Relaxed structures: P4/mbm Nb3Si2(100) on F-43m GaN(110)

3 cells of Nb3Si2(100) on 5 of GaN(110), with [01-1] along [1-11]; the film is strained by +3.1% and −1.7% in the plane and −0.3% along its normal. The learned potential PET-MAD placed the film on the substrate, for up to three pairs of terminations. DFT then relaxed up to 6 Å on each side of the interface, with the rest of the substrate held and the rest of the film rigid, and the same atoms of each slab alone.

The strained slab of P4/mbm Nb3Si2(100) alone (36 Nb and 24 Si atoms), relaxed in r2SCAN+rVV10:
60
Lattice="-6.359 4.4965 0 -3.1795 -8.993 0 0 0 25.6" pbc="T T F"
Nb -4.541 -5.535 6.582
Nb -7.721 0.461 6.582
Nb -4.541 1.96 6.582
Si -8.944 -4.756 7.067
Si -5.765 -3.257 7.067
Si -2.585 -1.758 7.067
Nb -8.28 -2.286 7.747
Nb -5.1 -0.787 7.747
Nb -1.921 0.712 7.747
Nb -6.663 -5.304 8.488
Nb -3.483 -3.805 8.488
Nb -6.663 2.19 8.488
Si -4.15 -6.301 8.956
Si -7.33 -0.305 8.956
Si -4.15 1.194 8.956
Nb -9.339 -4.024 9.712
Nb -6.159 -2.525 9.712
Nb -2.98 -1.026 9.712
Si -5 -4.733 10.572
Si -1.821 -3.235 10.572
Si -5 2.761 10.572
Nb -2.474 -5.748 10.94
Nb -5.654 0.247 10.94
Nb -2.474 1.746 10.94
Nb -7.226 -4.279 11.93
Nb -4.046 -2.78 11.93
Nb -0.867 -1.281 11.93
Si -3.408 -7.733 12.236
Si -6.587 -1.737 12.236
Si -3.408 -0.239 12.236
Nb -4.586 -5.495 13.085
Nb -7.765 0.5 13.085
Nb -4.586 1.999 13.085
Si -8.943 -4.757 13.934
Si -5.763 -3.258 13.934
Si -2.583 -1.759 13.934
Nb -8.31 -2.202 14.224
Nb -5.13 -0.703 14.224
Nb -1.951 0.795 14.224
Nb -6.715 -5.232 15.233
Nb -3.536 -3.733 15.233
Nb -6.715 2.262 15.233
Si -4.181 -6.242 15.603
Si -7.361 -0.247 15.603
Si -4.181 1.252 15.603
Nb -9.357 -4 16.404
Nb -6.177 -2.501 16.404
Nb -2.998 -1.002 16.404
Si -5.001 -4.768 17.357
Si -1.822 -3.269 17.357
Si -5.001 2.726 17.357
Nb -2.445 -5.81 17.531
Nb -5.625 0.185 17.531
Nb -2.445 1.684 17.531
Nb -7.331 -4.095 18.397
Nb -4.152 -2.596 18.397
Nb -0.972 -1.098 18.397
Si -3.393 -7.728 18.961
Si -6.573 -1.732 18.961
Si -3.393 -0.234 18.961

The interface (60 Ga, 60 N, 36 Nb and 24 Si atoms), relaxed in r2SCAN+rVV10:
180
Lattice="-6.359 4.4965 0 -3.1795 -8.993 0 0 0 44.8" pbc="T T F"
N -6.356 -5.631 6.837
N -3.177 -5.631 6.837
N -6.356 -1.135 6.837
N -3.177 -1.135 6.837
N -6.356 3.362 6.837
Ga -4.767 -6.527 7.065
Ga -7.947 -2.031 7.065
Ga -4.767 -2.031 7.065
Ga -1.588 -2.031 7.065
Ga -4.767 2.466 7.065
Ga -3.178 -8.978 8.395
Ga -6.357 -4.481 8.395
Ga -3.178 -4.481 8.395
N -7.947 -3.381 8.435
N -4.768 -3.381 8.435
N -1.588 -3.381 8.435
Ga -6.357 0.015 8.395
Ga -3.178 0.015 8.395
N -4.768 1.116 8.435
N -1.588 1.116 8.435
Ga -4.768 -6.735 10.047
N -6.358 -5.611 10.02
N -3.179 -5.611 10.02
Ga -7.948 -2.239 10.047
Ga -4.768 -2.239 10.047
Ga -1.589 -2.239 10.047
N -6.358 -1.115 10.02
N -3.179 -1.115 10.02
Ga -4.768 2.258 10.047
N -6.358 3.382 10.02
Ga -6.359 -4.497 11.613
Ga -3.18 -4.497 11.613
N -7.949 -3.372 11.613
N -4.769 -3.372 11.613
N -1.59 -3.372 11.613
Ga -6.359 0 11.613
Ga -3.18 0 11.613
Ga 0 0 11.613
N -4.769 1.124 11.613
N -1.59 1.124 11.613
Ga -4.769 -6.745 13.202
N -6.359 -5.621 13.202
N -3.18 -5.621 13.202
Ga -7.949 -2.248 13.202
Ga -4.769 -2.248 13.202
Ga -1.59 -2.248 13.202
N -6.359 -1.124 13.202
N -3.18 -1.124 13.202
Ga -4.769 2.248 13.202
N -6.359 3.372 13.202
Ga -6.359 -4.497 14.792
Ga -3.18 -4.497 14.792
N -7.949 -3.372 14.792
N -4.769 -3.372 14.792
N -1.59 -3.372 14.792
Ga -6.359 0 14.792
Ga -3.18 0 14.792
Ga 0 0 14.792
N -4.769 1.124 14.792
N -1.59 1.124 14.792
Ga -4.769 -6.745 16.382
N -6.359 -5.621 16.382
N -3.18 -5.621 16.382
Ga -7.949 -2.248 16.382
Ga -4.769 -2.248 16.382
Ga -1.59 -2.248 16.382
N -6.359 -1.124 16.382
N -3.18 -1.124 16.382
Ga -4.769 2.248 16.382
N -6.359 3.372 16.382
Ga -6.359 -4.497 17.972
Ga -3.18 -4.497 17.972
N -7.949 -3.372 17.972
N -4.769 -3.372 17.972
N -1.59 -3.372 17.972
Ga -6.359 0 17.972
Ga -3.18 0 17.972
Ga 0 0 17.972
N -4.769 1.124 17.972
N -1.59 1.124 17.972
N -6.362 -5.636 19.532
Ga -1.594 -2.248 19.549
N -6.358 3.368 19.543
Ga -4.769 -6.745 19.557
N -3.18 -5.624 19.557
Ga -7.942 -2.239 19.555
Ga -4.766 -2.247 19.567
N -6.357 -1.117 19.58
N -3.181 -1.116 19.565
Ga -4.777 2.241 19.564
Ga -9.523 -4.467 21.092
Ga -6.34 -4.503 21.099
N -7.916 -3.375 21.134
N -4.758 -3.374 21.149
N -1.599 -3.369 21.13
Ga -3.202 0.022 21.15
N -1.589 1.114 21.143
Ga -3.174 -4.51 21.158
Ga -6.375 -0.011 21.196
N -4.806 1.121 21.166
N -6.379 -5.722 22.591
Ga -4.768 -6.766 22.745
N -3.127 -5.716 22.7
Ga -7.879 -2.291 22.749
Ga -1.624 -2.165 22.662
N -6.384 3.426 22.672
Ga -4.742 -2.284 22.787
N -6.325 -1.131 22.836
N -3.218 -1.065 22.759
Ga -4.834 2.245 22.755
N -1.569 -3.314 24.137
Ga -3.265 -8.911 24.202
Ga -6.303 -4.747 24.198
N -4.727 -3.614 24.161
Ga -2.984 -4.684 24.325
N -7.878 -3.51 24.302
Ga -6.37 0.016 24.45
Ga -3.286 0.091 24.368
N -4.872 -7.748 24.456
N -4.816 1.304 24.478
Si -7.494 -3.039 26.037
Nb -1.544 -2.764 26.09
Nb -4.746 3.077 26.12
Nb -4.71 -4.038 26.169
Si -3.922 -1.526 26.248
Si -0.852 -0.255 26.402
Nb -5.205 -6.794 26.584
Nb -5.245 0.601 26.927
Nb -2.202 -5.372 27.026
Si -6.491 -4.644 27.859
Si -3.216 -3.093 28.015
Si -6.401 2.783 28.008
Nb -8.962 -3.62 28.269
Nb -5.788 -2.126 28.266
Nb -2.553 -0.614 28.356
Nb -4.238 -5.059 29.289
Nb -7.379 0.887 29.303
Nb -4.187 2.407 29.266
Si -4.857 -7.534 29.479
Si -8.047 -1.602 29.535
Si -4.864 -0.102 29.518
Nb -6.867 -3.845 30.401
Nb -3.69 -2.333 30.436
Nb -0.493 -0.83 30.431
Si -5.685 -6.084 31.262
Si -2.505 -4.585 31.262
Si -5.685 1.41 31.262
Nb -3.145 -7.127 31.568
Nb -6.325 -1.131 31.568
Nb -3.145 0.368 31.568
Nb -7.914 -5.627 32.608
Nb -4.734 -4.128 32.608
Nb -1.555 -2.629 32.608
Si -7.275 -3.086 32.914
Si -4.096 -1.587 32.914
Si -0.916 -0.088 32.914
Nb -5.271 -6.834 33.746
Nb -2.092 -5.336 33.746
Nb -5.271 0.66 33.746
Si -6.453 -4.575 34.616
Si -3.274 -3.076 34.616
Si -6.453 2.919 34.616
Nb -8.996 -3.56 34.883
Nb -5.816 -2.061 34.883
Nb -2.636 -0.562 34.883
Nb -4.192 -5.097 35.88
Nb -7.372 0.899 35.88
Nb -4.192 2.397 35.88
Si -4.857 -7.612 36.219
Si -8.036 -1.617 36.219
Si -4.857 -0.118 36.219
Nb -6.87 -3.861 37.119
Nb -3.69 -2.362 37.119
Nb -0.511 -0.863 37.119
Nb -3.1 -7.224 38.015
Si -5.6 -6.115 37.962
Si -2.421 -4.616 37.962
Nb -6.279 -1.229 38.015
Nb -3.1 0.27 38.015
Si -5.6 1.379 37.962

The strained slab of P4/mbm Nb3Si2(100) alone (36 Nb and 24 Si atoms), relaxed in r2SCAN+rVV10:
60
Lattice="-6.359 4.4965 0 -3.1795 -8.993 0 0 0 25.6" pbc="T T F"
Nb -4.68 -4.228 6.86
Si -7.212 -3.077 6.878
Nb -1.5 -2.729 6.86
Si -4.033 -1.579 6.878
Si -0.853 -0.08 6.878
Nb -4.68 3.267 6.86
Nb -5.286 -6.831 7.724
Nb -2.106 -5.332 7.724
Nb -5.286 0.663 7.724
Si -6.443 -4.583 8.623
Si -3.264 -3.084 8.623
Si -6.443 2.911 8.623
Nb -8.949 -3.574 9.003
Nb -5.77 -2.075 9.003
Nb -2.59 -0.576 9.003
Nb -4.219 -5.034 9.987
Nb -7.399 0.962 9.986
Nb -4.219 2.461 9.986
Si -4.862 -7.544 10.244
Si -8.041 -1.548 10.244
Si -4.862 -0.05 10.244
Nb -6.858 -3.806 11.122
Nb -3.678 -2.307 11.122
Nb -0.499 -0.808 11.122
Si -5.681 -6.05 11.974
Si -2.501 -4.551 11.974
Si -5.681 1.444 11.974
Nb -3.141 -7.093 12.28
Nb -6.321 -1.097 12.28
Nb -3.141 0.401 12.28
Nb -7.91 -5.593 13.32
Nb -4.73 -4.094 13.32
Nb -1.551 -2.595 13.32
Si -7.271 -3.052 13.626
Si -4.092 -1.553 13.626
Si -0.912 -0.054 13.626
Nb -5.268 -6.801 14.458
Nb -2.088 -5.302 14.458
Nb -5.268 0.694 14.458
Si -6.449 -4.542 15.328
Si -3.27 -3.043 15.328
Si -6.449 2.953 15.328
Nb -8.992 -3.526 15.595
Nb -5.812 -2.027 15.595
Nb -2.633 -0.528 15.595
Nb -4.189 -5.063 16.592
Nb -7.368 0.933 16.592
Nb -4.189 2.431 16.592
Si -4.853 -7.579 16.931
Si -8.033 -1.583 16.931
Si -4.853 -0.084 16.931
Nb -6.866 -3.827 17.831
Nb -3.686 -2.328 17.831
Nb -0.507 -0.829 17.831
Nb -3.096 -7.19 18.727
Si -5.596 -6.081 18.674
Si -2.417 -4.582 18.674
Nb -6.275 -1.195 18.727
Nb -3.096 0.304 18.727
Si -5.596 1.413 18.674

The interface (60 Ga, 60 N, 36 Nb and 24 Si atoms), relaxed in r2SCAN+rVV10:
180
Lattice="-6.359 4.4965 0 -3.1795 -8.993 0 0 0 44.8" pbc="T T F"
N -6.356 -5.631 6.737
N -3.177 -5.631 6.737
N -6.356 -1.135 6.737
N -3.177 -1.135 6.737
N -6.356 3.362 6.737
Ga -4.767 -6.527 6.965
Ga -7.947 -2.031 6.965
Ga -4.767 -2.031 6.965
Ga -1.588 -2.031 6.965
Ga -4.767 2.466 6.965
Ga -3.178 -8.978 8.295
Ga -6.357 -4.481 8.295
Ga -3.178 -4.481 8.295
N -7.947 -3.381 8.335
N -4.768 -3.381 8.335
N -1.588 -3.381 8.335
Ga -6.357 0.015 8.295
Ga -3.178 0.015 8.295
N -4.768 1.116 8.335
N -1.588 1.116 8.335
Ga -4.768 -6.735 9.947
N -6.358 -5.611 9.92
N -3.179 -5.611 9.92
Ga -7.948 -2.239 9.947
Ga -4.768 -2.239 9.947
Ga -1.589 -2.239 9.947
N -6.358 -1.115 9.92
N -3.179 -1.115 9.92
Ga -4.768 2.258 9.947
N -6.358 3.382 9.92
Ga -6.359 -4.497 11.513
Ga -3.18 -4.497 11.513
N -7.949 -3.372 11.513
N -4.769 -3.372 11.513
N -1.59 -3.372 11.513
Ga -6.359 0 11.513
Ga -3.18 0 11.513
Ga 0 0 11.513
N -4.769 1.124 11.513
N -1.59 1.124 11.513
Ga -4.769 -6.745 13.102
N -6.359 -5.621 13.102
N -3.18 -5.621 13.102
Ga -7.949 -2.248 13.102
Ga -4.769 -2.248 13.102
Ga -1.59 -2.248 13.102
N -6.359 -1.124 13.102
N -3.18 -1.124 13.102
Ga -4.769 2.248 13.102
N -6.359 3.372 13.102
Ga -6.359 -4.497 14.692
Ga -3.18 -4.497 14.692
N -7.949 -3.372 14.692
N -4.769 -3.372 14.692
N -1.59 -3.372 14.692
Ga -6.359 0 14.692
Ga -3.18 0 14.692
Ga 0 0 14.692
N -4.769 1.124 14.692
N -1.59 1.124 14.692
Ga -4.769 -6.745 16.282
N -6.359 -5.621 16.282
N -3.18 -5.621 16.282
Ga -7.949 -2.248 16.282
Ga -4.769 -2.248 16.282
Ga -1.59 -2.248 16.282
N -6.359 -1.124 16.282
N -3.18 -1.124 16.282
Ga -4.769 2.248 16.282
N -6.359 3.372 16.282
Ga -6.359 -4.497 17.872
Ga -3.18 -4.497 17.872
N -7.949 -3.372 17.872
N -4.769 -3.372 17.872
N -1.59 -3.372 17.872
Ga -6.359 0 17.872
Ga -3.18 0 17.872
Ga 0 0 17.872
N -4.769 1.124 17.872
N -1.59 1.124 17.872
N -3.173 -5.634 19.445
Ga -4.771 -2.234 19.421
N -6.364 -1.125 19.429
Ga -4.765 -6.756 19.476
N -6.354 -5.631 19.458
Ga -7.949 -2.26 19.453
Ga -1.596 -2.232 19.468
N -3.185 -1.108 19.474
Ga -4.766 2.254 19.463
N -6.361 3.378 19.483
N -4.769 -3.413 20.949
Ga -6.37 -4.511 21.049
Ga -3.165 -4.498 21.015
N -7.96 -3.393 21.035
Ga -6.365 0.047 20.973
N -1.593 -3.345 21.064
Ga -3.171 0.01 21.081
Ga -0.01 -0.017 21.106
N -4.76 1.142 21.066
N -1.589 1.122 21.091
Ga -4.784 -2.263 22.452
N -6.357 -1.142 22.459
N -3.199 -5.617 22.586
Ga -7.96 -2.23 22.58
N -3.161 -1.179 22.637
Ga -4.793 -6.735 22.68
N -6.363 -5.596 22.66
Ga -1.558 -2.3 22.739
Ga -4.744 2.266 22.674
N -6.359 3.37 22.741
N -4.81 -3.271 24.075
Ga -6.238 -0.134 24.085
Ga -3.271 -4.526 24.195
N -7.884 -3.339 24.164
N -4.743 1.131 24.232
N -1.544 -3.55 24.26
N -4.599 -7.623 24.364
Ga -9.412 -4.561 24.399
Ga -6.282 -4.571 24.359
Ga -3.522 -0.425 24.367
Si -5.117 -2.042 25.345
Si -8.126 -2.508 25.724
Si -1.876 0.546 25.83
Nb -4.47 -5.99 26.216
Nb -7.858 0.093 26.208
Nb -4.693 1.637 26.253
Nb -3.116 -1.309 27.155
Si -6.824 -5.293 27.258
Nb -9.342 -4.42 27.267
Si -3.704 -3.852 27.384
Nb -6.215 -2.812 27.43
Si -6.924 2.115 27.405
Nb -2.54 1.419 28.218
Nb -2.525 -6.179 28.285
Nb -5.679 -0.118 28.252
Si -1.35 -0.872 29.127
Si -7.684 -3.929 29.19
Si -4.462 -2.37 29.181
Nb -5.149 -4.921 29.496
Nb -1.972 -3.417 29.483
Nb -5.176 2.573 29.505
Nb -3.572 -7.913 30.51
Nb -6.73 -1.927 30.524
Nb -3.553 -0.405 30.497
Si -6.1 -6.888 30.778
Si -2.91 -5.394 30.797
Si -6.094 0.596 30.794
Nb -7.267 -4.652 31.653
Nb -4.087 -3.153 31.653
Nb -0.907 -1.654 31.653
Si -8.444 -2.414 32.502
Si -5.264 -0.916 32.502
Si -2.085 0.583 32.502
Nb -4.625 -5.868 32.809
Nb -7.804 0.127 32.809
Nb -4.625 1.626 32.809
Nb -9.383 -4.399 33.795
Nb -6.203 -2.9 33.795
Nb -3.024 -1.401 33.795
Si -6.847 -5.419 34.154
Si -3.667 -3.921 34.154
Si -6.847 2.075 34.154
Nb -2.504 -6.133 35.014
Nb -5.684 -0.138 35.014
Nb -2.504 1.361 35.014
Si -7.697 -3.868 35.754
Si -4.517 -2.369 35.754
Si -1.338 -0.871 35.754
Nb -5.155 -4.899 36.23
Nb -1.975 -3.4 36.23
Nb -5.155 2.595 36.23
Nb -3.557 -7.904 37.012
Nb -6.736 -1.909 37.012
Nb -3.557 -0.41 37.012
Si -6.054 -6.935 37.661
Si -2.875 -5.436 37.661
Si -6.054 0.559 37.661
Nb -7.295 -4.635 38.097
Nb -4.116 -3.136 38.097
Nb -0.936 -1.637 38.097

The strained slab of P4/mbm Nb3Si2(100) alone (36 Nb and 24 Si atoms), relaxed in r2SCAN+rVV10:
60
Lattice="-6.359 4.4965 0 -3.1795 -8.993 0 0 0 25.6" pbc="T T F"
Si -8.417 -2.911 6.626
Si -5.237 -1.412 6.626
Si -2.058 0.087 6.626
Nb -4.476 -6.562 7.202
Nb -7.655 -0.566 7.202
Nb -4.476 0.933 7.202
Nb -6.16 -3.352 8.071
Nb -2.98 -1.853 8.071
Nb -6.16 4.143 8.071
Si -6.814 -5.868 8.153
Si -3.635 -4.369 8.153
Si -6.814 1.626 8.153
Nb -2.443 -6.652 9.185
Nb -5.622 -0.657 9.185
Nb -2.443 0.842 9.185
Si -7.612 -4.416 9.977
Si -4.432 -2.917 9.977
Si -1.253 -1.419 9.977
Nb -5.101 -5.414 10.348
Nb -1.922 -3.915 10.348
Nb -5.101 2.08 10.348
Nb -3.497 -8.445 11.368
Nb -6.677 -2.45 11.368
Nb -3.497 -0.951 11.368
Si -2.862 -5.896 11.663
Si -6.042 0.1 11.663
Si -2.862 1.598 11.663
Nb -7.213 -5.159 12.51
Nb -4.033 -3.66 12.51
Nb -0.854 -2.161 12.51
Si -8.39 -2.921 13.359
Si -5.211 -1.423 13.359
Si -2.031 0.076 13.359
Nb -4.571 -6.375 13.666
Nb -7.75 -0.38 13.666
Nb -4.571 1.119 13.666
Nb -6.15 -3.407 14.652
Nb -2.97 -1.908 14.652
Nb -6.15 4.087 14.652
Si -6.793 -5.926 15.011
Si -3.613 -4.428 15.011
Si -6.793 1.568 15.011
Nb -2.45 -6.64 15.87
Nb -5.63 -0.645 15.87
Nb -2.45 0.854 15.87
Si -7.643 -4.375 16.611
Si -4.463 -2.876 16.611
Si -1.284 -1.378 16.611
Nb -5.101 -5.406 17.086
Nb -1.922 -3.907 17.086
Nb -5.101 2.088 17.086
Nb -3.503 -8.411 17.869
Nb -6.683 -2.416 17.869
Nb -3.503 -0.917 17.869
Si -2.821 -5.943 18.518
Si -6.001 0.052 18.518
Si -2.821 1.551 18.518
Nb -7.242 -5.142 18.953
Nb -4.062 -3.643 18.953
Nb -0.883 -2.144 18.953
